Relaxed point defects in Ag2Ba2ZnO2Se2 (Cmce)

Each is one defect in a periodic cell, named by the atoms that it adds and removes. Nearby atoms may have rearranged, and its site needn't be the most stable one. Unless it was free, the lattice is the bulk crystal's, which may come from another functional.

One interstitial Ba atom (Ag16Ba17O16Se16Zn8, charge +2), relaxed in r2SCAN:
73
Lattice="0 -12.1255 0 10.0795 -3.0314 -6.0628 10.0795 3.0314 6.0628" pbc="T T T"
O 10.244 -13.901 -4.815
O 10.131 -7.708 -4.762
O 10.124 -4.71 -4.435
O 10.217 -10.82 -4.29
Zn 10.137 -6.074 -3.16
Ba 11.932 -9.056 -3.114
Se 6.84 -6.062 -3.067
Se 13.261 -5.991 -3.098
Se 6.824 -12.169 -3.038
Se 13.248 -12.131 -3.013
Ba 8.467 -9.055 -3.04
Ba 8.487 -3.013 -3.047
Ba 11.91 -2.979 -3.015
Zn 10.168 -11.95 -2.805
Ag 15.414 -11.093 -2.263
Ag 15.46 -6.943 -2.319
O 10.099 -7.33 -1.804
Ag 5.118 -7.685 -1.723
Ag 5.135 -4.433 -1.732
O 10.115 -1.327 -1.685
Ag 15.17 -4.371 -1.441
O 10.125 -4.307 -1.368
O 9.958 -10.468 -1.328
Ag 15.166 -1.562 -1.338
Ag 5.088 -1.49 -1.172
Ag 5.138 -10.705 -0.825
Se 3.336 -6.052 -0.106
Se 16.908 -6.084 -0.057
Ba 8.378 -6.049 -0.093
Ba 11.842 -6.021 -0.106
Zn 10.118 -2.993 -0.053
Se 16.821 -12.021 0.019
Ba 1.966 -9.079 -0.011
Se 6.904 -9.068 -0.002
Se 12.718 -9.105 -0.011
Ba 18.886 -9.091 -0.014
Ba 15.559 -8.965 0.044
Ba 1.84 -3.048 -0.018
Se 6.902 -3.02 -0.016
Se 13.35 -3.043 -0.012
Ba 18.417 -3.017 -0.016
Zn 10.217 -9.188 0.095
Zn 0.153 -0.163 0.069
Ba 11.889 -0.06 0.06
Se 3.286 -0.05 0.083
Ba 8.373 -0.006 0.068
Ag 5.157 -7.466 1.118
Ag 5.07 -4.531 1.091
O 9.951 -7.72 1.323
O 10.134 -1.725 1.31
Ag 15.179 -4.64 1.415
Ag 15.129 -1.784 1.488
O 10.101 -10.785 1.732
O 10.114 -4.733 1.658
Ag 5.133 -1.584 1.696
Ag 5.152 -10.42 1.902
Ag 15.431 0.878 2.219
Ag 15.393 -7.16 2.6
Zn 10.173 -6.206 2.799
Se 13.248 -5.979 2.955
Ba 8.496 -3.032 2.99
Ba 11.891 -3.046 2.988
Ba 8.46 -9.079 3.051
Ba 11.957 -9.076 3.106
Se 6.786 -6.024 3.051
Se 6.85 0.016 3.053
Se 13.246 -0.037 3.075
Zn 10.144 0.089 3.121
O 10.236 -7.342 4.275
O 10.118 -1.311 4.37
O 10.137 1.67 4.706
O 10.243 -4.274 4.781
Zn 10.179 -2.868 5.966

One interstitial Zn atom (Ag16Ba16O16Se16Zn9, charge +2), relaxed in r2SCAN:
73
Lattice="0 -12.1255 0 10.0795 -3.0314 -6.0628 10.0795 3.0314 6.0628" pbc="T T T"
Zn 10.059 -3.091 -6.006
O 10.092 -7.971 -4.95
O 9.991 -13.843 -4.724
O 10.091 -4.737 -4.394
O 9.857 -10.864 -4.261
Zn 9.843 -12.34 -3.136
Se 13.292 -12.117 -3.07
Ba 8.189 -3.103 -3.053
Ba 11.865 -3.007 -3.052
Se 6.797 -12.175 -3.019
Ba 11.737 -9.101 -3.012
Se 6.753 -6.103 -3.026
Se 13.381 -6.078 -3.016
Zn 10.073 -5.88 -2.91
Ba 8.219 -9.08 -2.692
O 10.058 -7.335 -1.763
O 10.014 -1.403 -1.707
Ag 15.141 -4.551 -1.612
Ag 5.042 -4.507 -1.561
Ag 15.108 -1.504 -1.586
Ag 15.041 -10.654 -1.503
Ag 5.062 -10.594 -1.501
Ag 5.009 -7.599 -1.503
Ag 15.08 -7.641 -1.541
Ag 5.042 -1.493 -1.513
O 10.051 -4.386 -1.384
O 10.042 -10.383 -1.219
Zn 0.935 -5.61 -0.521
Zn 10.021 -2.931 -0.203
Ba 11.847 -12.134 -0.064
Ba 18.221 -9.358 -0.091
Se 3.281 -6.012 -0.06
Se 13.439 -3.082 -0.103
Se 3.324 -12.063 0.023
Ba 1.681 -9.064 -0.023
Se 13.359 -9.107 0.013
Ba 8.291 -6.067 0.023
Ba 11.849 -6.091 -0.025
Se 6.772 -3.059 -0.005
Ba 18.449 -3.115 0.009
Se 16.817 -0.112 -0.004
Ba 8.293 -0.018 0.047
Se 6.708 -9.085 0.109
Se 16.85 -6.163 0.058
Ba 1.919 -2.818 0.069
Zn 10.134 -9.212 0.213
Zn 19.196 -6.567 0.525
O 10.105 -1.755 1.239
O 10.092 -7.762 1.387
Ag 15.088 -10.672 1.514
Ag 15.129 -4.581 1.509
Ag 5.044 -4.53 1.542
Ag 15.077 -1.579 1.511
Ag 5.089 -1.518 1.505
Ag 5.038 -10.662 1.593
Ag 15.093 -7.667 1.567
Ag 4.993 -7.623 1.605
O 10.124 -10.756 1.717
O 10.082 -4.81 1.749
Ba 11.931 -3.1 2.695
Zn 10.072 -6.265 2.898
Se 6.737 -6.097 3.014
Se 13.387 -6.079 3.028
Ba 8.393 -3.075 3.01
Se 13.339 -0.004 3.013
Ba 8.292 -9.159 3.08
Ba 11.923 -9.071 3.09
Se 6.848 -0.056 3.066
Zn 10.291 0.103 3.067
O 10.279 -1.307 4.264
O 10.044 -7.395 4.382
O 10.136 1.686 4.757
O 10.04 -4.196 4.947

O in place of one Ag atom (Ag15Ba16O17Se16Zn8, charge -1), loosely relaxed in r2SCAN:
72
Lattice="0 -12.1255 0 10.0795 -3.0314 -6.0628 10.0795 3.0314 6.0628" pbc="T T T"
O 10.118 -13.956 -4.781
O 10.138 -7.826 -4.73
O 10.126 -10.923 -4.262
O 10.11 -4.858 -4.347
Ba 8.341 -9.165 -3.105
Ba 11.975 -9.238 -3.116
Zn 10.138 -6.245 -3.109
Se 6.825 -6.101 -3.07
Ba 8.348 -3.088 -3.064
Ba 11.848 -3.139 -3.097
Se 6.817 -12.168 -3.032
Se 13.383 -6.118 -3.042
Zn 10.098 -12.08 -2.814
Se 13.342 -12.357 -2.685
O 10.098 -7.47 -1.7
Ag 5.033 -7.589 -1.636
Ag 15.13 -4.584 -1.553
Ag 5.111 -4.534 -1.561
Ag 15.331 -1.602 -1.559
O 10.026 -1.406 -1.641
Ag 15.128 -7.601 -1.492
Ag 5.048 -1.488 -1.494
Ag 15.156 -10.679 -1.389
Ag 5.062 -10.601 -1.425
O 10.073 -10.498 -1.315
O 10.114 -4.382 -1.309
Zn 10.035 -8.99 -0.192
Se 3.285 -5.976 -0.159
Se 6.871 -9.104 -0.111
Se 13.401 -2.999 -0.068
Zn 10.071 -2.927 -0.144
Se 13.377 -9.114 -0.005
Ba 11.854 -6.057 -0.003
Se 16.879 -6.107 -0.008
Ba 8.355 -6.043 -0.015
Ba 18.38 -3.074 0.035
Ba 1.853 -3.007 -0.009
Se 6.811 -3.049 -0.014
Se 3.336 -0.006 -0.006
Se 16.964 -0.03 0.013
Ba 1.839 -9.112 0.081
Ba 18.485 -9.118 0.054
Ba 8.241 -0.009 0.064
Ba 11.769 0.021 0.161
Ag 5.357 -7.421 1.192
O 10.093 -7.825 1.276
O 10.059 -1.786 1.331
Ag 15.164 -10.648 1.538
Ag 15.12 -4.584 1.456
Ag 5.041 -4.527 1.472
Ag 15.141 -1.552 1.482
Ag 5.051 -1.435 1.516
Ag 15.131 -7.637 1.559
O 10.032 -10.886 1.785
O 10.087 -4.839 1.763
O 3.36 -8.194 1.972
Ba 8.267 -9.128 2.941
Ba 11.85 -3.071 2.949
Ba 11.833 -9.135 2.986
Se 13.37 -6.1 3.004
Ba 8.324 -3.111 2.998
Se 6.863 -0.093 3.047
Se 13.422 -0.009 3.015
Se 6.728 -6.12 3.07
Zn 10.108 -6.134 3.076
Zn 9.976 0.022 3.192
O 10.061 -7.495 4.339
O 10.11 -1.405 4.411
O 10.069 1.608 4.716
O 10.115 -4.4 4.76
Zn 10.074 -9.106 5.946
Zn 10.186 -2.922 5.91

O in place of one Ag atom (Ag15Ba16O17Se16Zn8, charge -3), relaxed in r2SCAN:
72
Lattice="0 -12.1255 0 10.0795 -3.0314 -6.0628 10.0795 3.0314 6.0628" pbc="T T T"
O 10.061 -13.841 -4.866
O 10.031 -7.824 -4.831
O 10.01 -10.848 -4.374
O 10.087 -4.8 -4.372
Ba 8.409 -3.01 -3.17
Ba 11.975 -3.022 -3.163
O 14.48 -3.038 -3.21
Se 6.776 -12.122 -3.082
Se 13.218 -11.987 -3.05
Ba 8.267 -9.096 -3.121
Ba 11.766 -9.078 -3.134
Se 13.195 -6.175 -3.052
Se 6.757 -6.046 -3.066
Zn 10.141 -12.073 -2.976
Zn 10.153 -6.007 -2.956
O 9.992 -7.426 -1.735
Ag 15.291 -1.523 -1.694
O 10.084 -1.358 -1.738
Ag 15.068 -10.62 -1.61
Ag 5.027 -7.665 -1.568
Ag 15.072 -7.492 -1.571
Ag 5.044 -4.515 -1.581
Ag 15.191 -4.529 -1.598
Ag 4.967 -1.223 -1.513
O 10.035 -10.441 -1.399
O 10.054 -4.411 -1.376
Se 3.06 -12.044 -0.215
Zn 10.178 -2.97 -0.191
Se 16.811 -12.129 -0.105
Zn 10.073 -9.1 -0.09
Se 13.395 -9.068 -0.068
Se 3.306 -6.036 -0.069
Se 16.838 -6.017 -0.093
Se 6.714 -2.991 -0.06
Ba 8.318 -12.111 -0.036
Se 6.724 -9.113 -0.049
Ba 18.399 -9.086 0.01
Ba 1.799 -9.029 -0.013
Ba 8.299 -6.066 -0.015
Ba 11.839 -6.059 0.015
Ba 1.804 -2.983 -0.041
Se 13.279 -3.032 -0.002
Ba 18.428 -2.989 0.038
Ba 11.865 0.011 0.02
O 10.072 -7.779 1.221
O 10.092 -1.757 1.209
Ag 5.069 -10.605 1.304
Ag 15.071 -4.546 1.441
Ag 15.09 -1.55 1.391
Ag 5.226 -1.474 1.429
Ag 15.149 -10.595 1.477
Ag 5 -7.626 1.485
Ag 4.97 -4.481 1.513
O 10.225 -10.763 1.607
Ag 15.111 -7.564 1.589
O 10.058 -4.77 1.677
Ba 11.893 -9.076 2.87
Ba 8.331 -9.018 2.93
Ba 8.339 -3.01 2.898
Ba 11.88 -2.968 2.928
Se 6.749 -6.026 2.994
Se 13.359 -6.035 2.989
Se 7.405 0.036 3.031
Se 13.439 0.026 2.98
Zn 10.133 -5.943 3.113
Zn 9.912 0.162 3.119
O 10.087 -7.386 4.303
O 10.249 -1.362 4.34
O 10.1 1.697 4.641
O 10.08 -4.38 4.656
Zn 10.314 -8.966 5.823
Zn 10.109 -2.875 5.801

O in place of one Ag atom (Ag15Ba16O17Se16Zn8, charge -2, atomic moments summing to 0.8 μB), loosely relaxed in r2SCAN:
72
Lattice="0 -12.1255 0 10.0795 -3.0314 -6.0628 10.0795 3.0314 6.0628" pbc="T T T"
O 10.051 -13.858 -4.864
O 10.051 -7.821 -4.834
O 10.035 -10.845 -4.371
O 10.076 -4.788 -4.372
O 14.443 -2.98 -3.28
Ba 8.346 -3.003 -3.163
Ba 11.885 -3.012 -3.154
Se 6.784 -12.116 -3.094
Ba 8.275 -9.092 -3.116
Ba 11.792 -9.068 -3.127
Se 13.262 -6.137 -3.064
Zn 10.119 -12.051 -2.961
Se 13.26 -11.996 -3.026
Se 6.769 -6.041 -3.049
Zn 10.123 -6.001 -2.963
Ag 15.283 -1.579 -1.762
O 10.019 -7.41 -1.739
O 10.061 -1.35 -1.743
Ag 15.073 -10.577 -1.599
Ag 5.022 -7.667 -1.561
Ag 15.083 -7.512 -1.553
Ag 5.051 -4.514 -1.556
Ag 15.175 -4.528 -1.626
Ag 5.012 -1.303 -1.591
O 10.045 -10.441 -1.39
O 10.053 -4.392 -1.382
Se 3.201 -12.089 -0.162
Zn 10.113 -2.955 -0.196
Se 16.798 -12.149 -0.131
Se 6.755 -9.085 -0.056
Zn 10.086 -9.11 -0.075
Se 13.375 -9.065 -0.053
Se 3.292 -6.042 -0.075
Se 16.838 -6.018 -0.087
Se 13.385 -3.007 -0.054
Ba 8.301 -12.099 -0.048
Ba 11.858 -12.112 0.022
Ba 18.4 -9.069 0.004
Ba 1.797 -9.047 0.004
Ba 8.306 -6.067 -0.001
Ba 11.852 -6.051 0.01
Ba 1.8 -2.996 -0.03
Se 6.743 -2.995 -0.046
Ba 18.422 -3.015 0.065
Ag 5.036 -10.552 1.199
O 10.095 -7.784 1.229
O 10.096 -1.753 1.209
Ag 15.153 -10.591 1.449
Ag 5.117 -1.485 1.362
Ag 15.118 -1.535 1.449
Ag 5.005 -7.604 1.484
Ag 15.092 -4.56 1.48
Ag 4.985 -4.515 1.5
O 10.175 -10.778 1.638
Ag 15.108 -7.561 1.59
O 10.077 -4.77 1.683
Ba 11.898 -9.077 2.902
Ba 8.335 -8.997 2.915
Ba 8.342 -3.032 2.915
Ba 11.891 -2.978 2.908
Se 6.762 -6.018 3.001
Se 13.354 -6.038 2.997
Se 13.432 0.021 2.985
Zn 10.173 -5.949 3.121
Se 7.307 0.04 3.068
Zn 9.901 0.155 3.144
O 10.109 -7.397 4.315
O 10.22 -1.367 4.331
O 10.1 -4.384 4.66
O 10.12 1.693 4.655
Zn 10.191 -8.986 5.841
Zn 10.129 -2.889 5.81

O in place of one Ba atom (Ag16Ba15O17Se16Zn8, charge -2), loosely relaxed in r2SCAN:
72
Lattice="0 -12.1255 0 10.0795 -3.0314 -6.0628 10.0795 3.0314 6.0628" pbc="T T T"
O 10.051 -13.883 -4.776
O 10.065 -7.82 -4.776
O 10.004 -10.893 -4.377
O 10.069 -4.77 -4.307
Ba 8.3 -9.106 -3.092
Ba 11.882 -9.045 -3.146
Se 6.8 -6.053 -3.068
Se 13.41 -6.039 -3.054
Ba 8.279 -2.974 -3.096
Ba 11.819 -3.006 -3.062
Se 13.404 -12.153 -3.048
Se 6.77 -12.134 -3.048
Zn 9.999 -5.964 -2.9
Zn 9.957 -11.947 -2.799
O 10.031 -7.357 -1.661
O 10.128 -1.396 -1.745
O 10.251 -10.292 -1.622
Ag 15.153 -1.542 -1.573
Ag 5.117 -10.637 -1.492
Ag 15.032 -10.628 -1.476
Ag 5.06 -7.579 -1.534
Ag 15.085 -7.597 -1.529
Ag 5.076 -4.515 -1.543
Ag 15.141 -4.495 -1.544
Ag 5.083 -1.508 -1.52
O 9.983 -4.316 -1.31
Zn 10.014 -9.033 -0.167
Zn 9.808 -2.745 -0.209
Se 16.861 -12.149 -0.061
Se 6.784 -9.061 -0.076
Se 3.296 -6.062 -0.071
Ba 11.559 -12.071 0.017
Se 13.308 -9.092 -0.014
Ba 18.398 -9.12 0.014
Se 16.833 -6.085 -0.026
Ba 8.273 -6.042 0.022
Ba 11.808 -6.008 0.005
Ba 1.717 -3.027 -0.036
Se 6.839 -3.032 -0.028
Se 13.368 -3.01 -0.036
Ba 18.397 -3.037 0.008
Se 3.344 -0.002 0.022
Ba 1.709 -9.095 0.054
O 9.435 -10.714 0.913
O 10.137 -7.81 1.324
O 10.08 -1.811 1.422
Ag 5.169 -10.662 1.494
Ag 15.11 -10.633 1.492
Ag 5.027 -7.651 1.46
Ag 15.103 -7.631 1.5
Ag 5.051 -4.578 1.463
Ag 15.103 -4.55 1.493
Ag 5.143 -1.527 1.462
Ag 15.093 -1.517 1.473
O 10.045 -4.859 1.755
O 10.285 -10.897 2.129
Zn 9.684 -0.45 2.827
Ba 8.348 -9.219 2.921
Se 6.728 -6.165 3.037
Zn 10.085 -6.241 2.979
Se 13.383 -6.081 3.022
Ba 8.253 -3.252 2.988
Ba 11.817 -3.109 2.977
Se 6.921 -0.098 2.993
Se 13.395 -0.037 3.014
Ba 11.934 -9.103 3.108
O 10.104 -7.48 4.358
O 9.987 -1.475 4.404
O 10.066 -4.425 4.743
O 10.086 1.668 4.821
Zn 10.026 -2.986 5.938
Zn 10.036 -9.072 6.009

O in place of one Ba atom (Ag16Ba15O17Se16Zn8, charge -4), loosely relaxed in r2SCAN:
72
Lattice="0 -12.1255 0 10.0795 -3.0314 -6.0628 10.0795 3.0314 6.0628" pbc="T T T"
Zn 10.08 -3.126 -5.85
O 10.111 -7.791 -4.903
O 10.08 -13.767 -4.756
O 10.25 -4.701 -4.444
O 10.011 -10.808 -4.313
Ba 8.369 -8.983 -3.079
Ba 11.798 -9.011 -3.097
Se 6.858 -5.974 -3.065
Se 6.813 -11.996 -3.039
Se 13.449 -12.033 -3.017
Ba 11.817 -2.877 -3.036
Se 13.348 -6.046 -2.938
Zn 10.25 -5.771 -2.903
Zn 9.924 -11.951 -2.835
Ba 8.134 -2.814 -2.301
O 10.08 -7.303 -1.853
Ag 4.912 -4.736 -1.757
O 10.179 -1.311 -1.761
Ag 4.794 -1.119 -1.827
Ag 15.207 -10.581 -1.517
O 10.166 -10.34 -1.458
Ag 5.143 -7.57 -1.488
Ag 15.152 -7.53 -1.486
Ag 15.168 -4.487 -1.459
Ag 15.179 -1.443 -1.503
Ag 5.13 -10.483 -1.442
O 10.487 -4.408 -1.409
Ba 11.648 -12.149 -0.071
Se 16.958 -6.024 -0.08
Se 3.197 -11.908 -0.001
Se 6.905 -9.075 0.007
Se 13.429 -9.116 -0.031
Se 3.257 -6.16 -0.009
Ba 11.891 -6.19 0.016
Ba 8.401 -6.06 -0.014
Ba 1.947 -2.975 -0.037
Se 13.433 -3.025 0.002
Ba 18.528 -2.97 -0.018
Se 5.497 -2.879 -0.042
Zn 9.906 -9.411 0.141
Ba 1.698 -9.059 0.073
Ba 18.417 -9.097 0.067
O 8.311 -3.541 0.108
Se 16.951 0.029 0.077
Zn 10.192 -3.216 0.152
O 10.067 -7.881 1.226
O 10.385 -1.738 1.445
Ag 15.107 -1.464 1.443
Ag 15.172 -10.597 1.458
Ag 5.108 -10.497 1.491
Ag 5.133 -7.597 1.479
Ag 15.163 -7.566 1.468
Ag 15.223 -4.537 1.507
O 10.157 -10.725 1.735
Ag 4.967 -4.759 1.702
O 10.382 -4.777 1.681
Ag 4.854 -1.145 1.792
Ba 8.141 -2.902 2.506
Zn 10.141 -0.183 2.763
Se 13.276 0.051 2.876
Ba 11.789 -9.017 3.049
Se 6.883 -6.031 3.042
Se 13.485 -6.038 3.027
Ba 11.942 -3.049 3.025
Ba 8.384 -9.084 3.079
Se 6.837 0.098 3.052
Zn 10.105 -5.84 3.167
O 10.073 -7.291 4.304
O 10.115 -1.288 4.311
O 10.076 -4.353 4.646
O 10.107 1.804 4.792
Zn 10.013 -2.839 5.737

O in place of one Ba atom (Ag16Ba15O17Se16Zn8, charge -3, atomic moments summing to 0.8 μB), relaxed in r2SCAN:
72
Lattice="0 -12.1255 0 10.0795 -3.0314 -6.0628 10.0795 3.0314 6.0628" pbc="T T T"
Zn 10.056 -3.11 -5.899
O 10.088 -7.78 -4.904
O 10.039 -13.827 -4.704
O 10.129 -4.674 -4.41
O 10.017 -10.847 -4.241
Ba 8.372 -8.988 -3.063
Ba 11.797 -9.013 -3.078
Ba 11.912 -2.902 -3.059
Se 6.843 -12.041 -3.001
Se 13.46 -12.044 -3.012
Se 6.815 -6.007 -3.049
Se 13.342 -6.024 -3.001
Zn 10.233 -5.772 -2.896
Ba 8.274 -2.92 -2.791
Zn 9.917 -11.933 -2.702
O 10.087 -7.286 -1.827
Ag 4.926 -4.676 -1.663
O 10.238 -1.371 -1.707
Ag 4.909 -1.229 -1.699
Ag 15.168 -10.553 -1.493
Ag 5.137 -10.51 -1.455
Ag 5.108 -7.565 -1.476
Ag 15.137 -7.516 -1.504
Ag 15.174 -4.494 -1.507
Ag 15.198 -1.457 -1.518
O 10.195 -10.353 -1.406
O 10.438 -4.338 -1.423
Zn 10.067 -2.786 -0.198
Se 16.944 -6.035 -0.073
O 8.248 -3.451 -0.095
Ba 11.766 -12.085 -0.014
Se 3.24 -11.988 -0.004
Se 6.893 -9.067 0.003
Se 13.421 -9.057 0.002
Se 3.233 -6.12 -0.019
Ba 11.834 -6.087 0.047
Ba 8.399 -6.03 0.002
Ba 1.807 -2.995 -0.045
Se 13.458 -3.011 -0.01
Ba 18.445 -2.99 -0.025
Se 6.013 -2.926 -0.002
Se 16.913 -12.084 0.061
Ba 1.688 -9.061 0.121
Ba 18.412 -9.074 0.092
Zn 9.936 -9.384 0.177
O 10.058 -7.857 1.266
O 10.357 -1.704 1.397
Ag 15.15 -10.563 1.504
Ag 5.135 -10.529 1.497
Ag 5.121 -7.589 1.48
Ag 15.18 -7.557 1.509
Ag 15.194 -4.565 1.5
Ag 15.109 -1.473 1.479
Ag 4.928 -4.712 1.638
O 10.204 -4.799 1.748
Ag 4.918 -1.233 1.685
O 10.198 -10.71 1.753
Ba 8.267 -2.992 2.577
Zn 10.062 -0.184 2.737
Se 6.84 -6.035 3.049
Ba 11.901 -3.076 2.97
Se 13.329 0.041 2.97
Se 6.857 0.059 3.025
Ba 8.365 -9.09 3.073
Ba 11.815 -9.03 3.071
Se 13.454 -6.045 3.053
Zn 10.075 -5.92 3.198
O 10.054 -1.326 4.27
O 10.074 -7.34 4.376
O 10.074 -4.382 4.696
O 10.091 1.765 4.798
Zn 9.999 -2.85 5.754

O in place of one Zn atom (Ag16Ba16O17Se16Zn7, charge -2), loosely relaxed in r2SCAN:
72
Lattice="0 -12.1255 0 10.0795 -3.0314 -6.0628 10.0795 3.0314 6.0628" pbc="T T T"
Zn 10.057 -9.235 -5.945
O 9.647 -14.313 -4.777
O 10.085 -7.743 -4.784
O 10.539 -13.167 -4.541
O 10.022 -10.577 -4.336
O 10.03 -4.898 -4.313
Ba 11.666 -3.064 -3.238
Se 13.363 -12.103 -3.071
Zn 10.066 -6.232 -3.087
Se 6.715 -6.129 -3.053
Se 6.831 -12.168 -3.048
Ba 8.27 -9.091 -3.029
Ba 11.856 -9.079 -3.037
Se 13.359 -6.067 -3.041
Ba 8.186 -3.2 -2.994
Zn 10.079 -11.979 -2.933
O 10.063 -7.459 -1.718
O 10.009 -1.368 -1.689
Ag 5.106 -10.608 -1.565
Ag 15.13 -4.567 -1.554
Ag 15.079 -1.539 -1.565
Ag 15.083 -10.602 -1.531
Ag 5.046 -7.583 -1.489
Ag 15.129 -7.578 -1.511
Ag 5.017 -4.55 -1.534
Ag 5.05 -1.536 -1.538
O 10.094 -10.503 -1.398
O 10.023 -4.389 -1.315
Ba 1.96 -9.039 -0.171
Zn 10.083 -2.929 -0.167
Se 13.319 -3.082 -0.097
Ba 1.682 -2.976 -0.062
Ba 18.461 -2.967 -0.055
Se 3.377 -12.123 -0.046
Ba 18.541 -9.273 0.034
Se 6.796 -9.121 0.028
Se 13.341 -9.097 0.003
Ba 8.347 -6.113 0.02
Ba 11.789 -6.094 -0.02
Se 16.927 -6.102 -0.036
Se 3.312 -6.032 -0.004
Se 6.754 -3.083 0.02
Ba 8.283 -0.066 0.004
Ba 11.868 -0.056 -0.019
Se 16.742 -0.051 -0.012
Zn 10.078 -9.304 0.092
O 10.067 -7.849 1.271
O 10.093 -1.738 1.265
Ag 15.141 -4.57 1.377
O 10.08 -10.843 1.525
Ag 5.033 -10.626 1.536
Ag 15.117 -10.607 1.495
Ag 5.079 -7.577 1.534
Ag 15.183 -7.639 1.459
Ag 15.045 -1.601 1.464
Ag 5.029 -1.544 1.516
Ag 5.033 -4.577 1.564
O 10.087 -4.758 1.702
Se 13.467 -6.063 2.942
Ba 8.36 -3.013 3.021
Ba 11.83 -2.993 2.996
Se 6.788 -0.017 3.01
Se 13.392 -0.004 2.996
Ba 8.387 -9.092 3.136
Ba 11.808 -9.087 3.098
Se 6.809 -6.071 3.066
Zn 10.098 -5.953 3.091
Zn 10.082 0.09 3.06
O 10.09 -1.406 4.25
O 10.169 -7.325 4.287
O 10.089 1.486 4.438
O 10.146 -4.391 4.732

O in place of one Zn atom (Ag16Ba16O17Se16Zn7, charge -4), loosely relaxed in r2SCAN:
72
Lattice="0 -12.1255 0 10.0795 -3.0314 -6.0628 10.0795 3.0314 6.0628" pbc="T T T"
O 10.059 -7.72 -4.748
O 9.911 -13.5 -4.396
O 10.036 -10.629 -4.346
O 9.938 -4.803 -4.308
Ba 11.796 -3.033 -3.524
Se 6.817 -12.088 -3.156
Zn 10.051 -6.156 -3.1
Ba 8.375 -3.032 -3.114
Zn 9.924 -12.107 -3.032
Se 13.31 -12.106 -2.988
Ba 8.316 -9.065 -3.041
Ba 11.789 -9.109 -3.03
Se 6.711 -6.065 -3.044
Se 13.296 -6.093 -3.02
Ag 5.188 -10.304 -1.792
Ag 5.182 -1.78 -1.806
O 10.068 -7.377 -1.733
Ag 15.046 -10.576 -1.511
Ag 15.07 -7.581 -1.516
Ag 4.961 -7.494 -1.482
Ag 4.966 -4.59 -1.484
O 9.915 -1.273 -1.535
O 10.03 -10.403 -1.376
Ag 15.057 -4.538 -1.449
Ag 15.072 -1.538 -1.426
O 10.061 -4.338 -1.324
Zn 10.03 -2.852 -0.192
Ba 1.692 -2.609 -0.054
Se 4.626 -12.112 -0.003
Se 13.274 -9.091 0.039
Ba 18.448 -9.126 0.021
Se 6.839 -8.94 0.009
Zn 0.061 -6.081 0.015
Se 3.162 -6.064 0
Ba 8.371 -6.069 0.002
Ba 11.761 -6.07 0.001
Se 16.824 -6.062 -0.003
Se 6.838 -3.183 -0.015
Se 13.277 -3.042 -0.043
Ba 18.44 -3.003 -0.03
O 1.731 -0.009 0.005
Ba 8.067 -0.004 -0.004
Ba 11.704 -0.009 -0.003
Se 16.782 0 -0.002
Ba 1.71 -9.533 0.056
Zn 10.03 -9.291 0.167
O 10.062 -7.809 1.307
O 10.031 -1.746 1.349
Ag 15.075 -10.59 1.431
Ag 15.053 -7.59 1.438
O 9.919 -10.866 1.522
Ag 4.97 -7.532 1.482
Ag 4.963 -4.627 1.478
Ag 15.071 -4.549 1.513
Ag 15.047 -1.551 1.511
O 10.073 -4.759 1.73
Ag 5.195 -10.339 1.819
Ag 5.169 -1.814 1.773
Se 6.71 -6.06 3.044
Se 13.294 -6.031 3.018
Ba 8.321 -3.056 3.033
Ba 11.782 -3.011 3.027
Zn 9.926 -0.009 3.028
Se 13.313 -0.018 2.987
Ba 8.379 -9.089 3.1
Zn 10.073 -5.959 3.114
Se 6.815 -0.037 3.153
Ba 11.796 -9.1 3.525
O 9.95 -7.324 4.308
O 10.04 -1.481 4.324
O 9.901 1.381 4.391
O 10.059 -4.399 4.738

O in place of one Zn atom (Ag16Ba16O17Se16Zn7, charge -3, atomic moments summing to 0.8 μB), relaxed in r2SCAN:
72
Lattice="0 -12.1255 0 10.0795 -3.0314 -6.0628 10.0795 3.0314 6.0628" pbc="T T T"
O 10.069 -7.724 -4.757
O 9.924 -13.527 -4.432
O 10.063 -10.649 -4.344
O 9.961 -4.794 -4.316
Ba 11.759 -3.017 -3.364
Se 6.809 -12.098 -3.097
Zn 9.975 -12.134 -3.061
Zn 10.044 -6.127 -3.079
Ba 8.341 -3.032 -3.136
Se 13.324 -12.109 -3.011
Ba 8.318 -9.077 -3.032
Ba 11.802 -9.1 -3.017
Se 6.714 -6.072 -3.037
Se 13.315 -6.076 -3.031
Ag 5.175 -10.39 -1.687
O 10.062 -7.369 -1.728
Ag 5.174 -1.709 -1.713
O 9.999 -1.29 -1.57
Ag 15.043 -10.566 -1.509
Ag 15.076 -7.571 -1.507
Ag 4.97 -7.523 -1.488
Ag 4.978 -4.581 -1.491
Ag 15.075 -4.547 -1.483
Ag 15.068 -1.54 -1.481
O 10.046 -10.402 -1.348
O 10.071 -4.333 -1.34
Zn 10.052 -2.866 -0.183
Se 13.292 -3.051 -0.05
Ba 1.673 -2.737 -0.053
Ba 1.679 -9.396 0.049
Se 13.293 -9.08 0.048
Ba 18.413 -9.144 0.024
Se 6.831 -9.002 0.021
Zn 0.053 -6.085 0.019
Se 3.187 -6.065 0
Ba 8.351 -6.069 0
Ba 11.778 -6.066 0.003
Se 16.832 -6.064 -0.002
Se 6.83 -3.13 -0.025
Ba 18.419 -2.99 -0.031
O 1.76 -0.002 0
Se 4.079 -0.002 -0.002
Ba 8.193 -0.004 -0.003
Ba 11.769 -0.007 -0.002
Se 16.751 -0.002 -0.004
Zn 10.068 -9.274 0.17
O 10.077 -7.807 1.328
O 10.04 -1.736 1.329
Ag 15.072 -10.59 1.475
Ag 15.072 -7.579 1.48
Ag 4.978 -7.548 1.487
Ag 4.968 -4.603 1.487
Ag 15.077 -4.556 1.502
Ag 15.043 -1.562 1.504
O 10.001 -10.845 1.559
Ag 5.17 -10.418 1.707
O 10.061 -4.761 1.723
Ag 5.177 -1.738 1.682
Se 6.713 -6.055 3.033
Se 13.316 -6.046 3.028
Ba 8.321 -3.042 3.031
Ba 11.797 -3.018 3.018
Se 13.326 -0.016 3.006
Ba 8.339 -9.091 3.122
Zn 10.041 -5.983 3.091
Se 6.806 -0.026 3.091
Zn 9.975 0.018 3.059
Ba 11.761 -9.107 3.361
O 9.96 -7.332 4.312
O 10.063 -1.463 4.322
O 9.922 1.414 4.427
O 10.068 -4.404 4.749
